Relaxed crystal structures

BiCdO2Cl (P21/m), relaxed in r2SCAN+rVV10:
{"group": "P2_1/m", "cell": {"a": 7.638, "b": 4.056, "c": 6.583, "beta": 111.57}, "sites": [["Bi", "2e", 0.9288, 0.25, 0.1828], ["Cd", "2e", 0.4295, 0.25, 0.1687], ["O", "2e", 0.1005, 0.25, 0.9744], ["O", "2e", 0.6401, 0.25, 0.9896], ["Cl", "2e", 0.7069, 0.25, 0.5323]]}

BiZnO2Cl (P21/m), relaxed in r2SCAN+rVV10:
{"group": "P2_1/m", "cell": {"a": 7.127, "b": 4.112, "c": 6.048, "beta": 91.06}, "sites": [["Bi", "2e", 0.8839, 0.25, 0.2068], ["Zn", "2e", 0.373, 0.25, 0.0981], ["O", "2e", 0.1082, 0.25, 0.9508], ["O", "2e", 0.6369, 0.25, 1.0068], ["Cl", "2e", 0.2984, 0.25, 0.4666]]}

BiCdO2Br (P21/m), relaxed in r2SCAN+rVV10:
{"group": "P2_1/m", "cell": {"a": 7.653, "b": 4.146, "c": 6.345, "beta": 101.57}, "sites": [["Bi", "2e", 0.9047, 0.25, 0.1817], ["Cd", "2e", 0.4067, 0.25, 0.153], ["O", "2e", 0.0948, 0.25, 0.9609], ["O", "2e", 0.6448, 0.25, 0.9876], ["Br", "2e", 0.3089, 0.25, 0.5383]]}
